Relaxed crystal structures

BaCaFe4O8 (P-31m), relaxed in r2SCAN:
{"group": "P-31m", "cell": {"a": 5.386, "c": 7.695}, "sites": [["Ca", "1a", 0, 0, 0], ["Ba", "1b", 0, 0, 0.5], ["Fe", "4h", "1/3", "2/3", 0.261], ["O", "2d", "1/3", "2/3", 0.5], ["O", "6k", 0.333, 0, 0.1978]]}

BaFe4O7 (P312), relaxed in r2SCAN:
{"group": "P312", "cell": {"a": 5.119, "c": 6.94}, "sites": [["Ba", "1d", "1/3", "2/3", 0.5], ["Fe", "1c", "1/3", "2/3", 0], ["Fe", "1e", "2/3", "1/3", 0], ["Fe", "2g", 0, 0, 0.233], ["O", "1b", 0, 0, 0.5], ["O", "6l", 0.3483, 0.9964, 0.1635]]}

BaFe3InO7 (P312), relaxed in r2SCAN:
{"group": "P312", "cell": {"a": 5.28, "c": 6.955}, "sites": [["Ba", "1d", "1/3", "2/3", 0.5], ["Fe", "1c", "1/3", "2/3", 0], ["In", "1e", "2/3", "1/3", 0], ["Fe", "2g", 0, 0, 0.2352], ["O", "1b", 0, 0, 0.5], ["O", "6l", 0.3315, 0.9762, 0.1685]]}

Pb2FeSbO6 (C2), relaxed in r2SCAN:
{"group": "C2", "cell": {"a": 10.336, "b": 10.465, "c": 7.224, "beta": 134.14}, "sites": [["Pb", "4c", 0.0282, 0, 0.273], ["Pb", "4c", 0.2462, 0.2579, 0.228], ["Fe", "4c", 0.0031, 0.497, 0.7515], ["Sb", "4c", 0.2489, 0.7451, 0.249], ["O", "2a", 0, 0.4262, 0], ["O", "2a", 0, 0.8166, 0], ["O", "2b", 0, 0.174, 0.5], ["O", "2b", 0, 0.5491, 0.5], ["O", "4c", 0.1943, 0.6237, 0.9931], ["O", "4c", 0.1948, 0.3682, 0.8938], ["O", "4c", 0.2008, 0.6175, 0.3963], ["O", "4c", 0.2033, 0.3719, 0.5065]]}

BaLuFe3O7 (P312), relaxed in r2SCAN:
{"group": "P312", "cell": {"a": 5.325, "c": 6.955}, "sites": [["Ba", "1d", "1/3", "2/3", 0.5], ["Fe", "1c", "1/3", "2/3", 0], ["Lu", "1e", "2/3", "1/3", 0], ["Fe", "2g", 0, 0, 0.2359], ["O", "1b", 0, 0, 0.5], ["O", "6l", 0.3259, 0.9714, 0.1689]]}

BaYFe3O7 (P312), relaxed in r2SCAN:
{"group": "P312", "cell": {"a": 5.374, "c": 6.96}, "sites": [["Ba", "1d", "1/3", "2/3", 0.5], ["Fe", "1c", "1/3", "2/3", 0], ["Y", "1e", "2/3", "1/3", 0], ["Fe", "2g", 0, 0, 0.2365], ["O", "1b", 0, 0, 0.5], ["O", "6l", 0.3194, 0.9648, 0.1699]]}

BaYFe4O7 (F-43m), relaxed in r2SCAN:
{"group": "F-43m", "cell": {"a": 8.972}, "sites": [["Y", "4a", 0, 0, 0], ["Ba", "4d", 0.75, 0.75, 0.75], ["Fe", "16e", 0.381, 0.381, 0.381], ["O", "4c", 0.25, 0.25, 0.25], ["O", "24f", 0.2483, 0, 0]]}
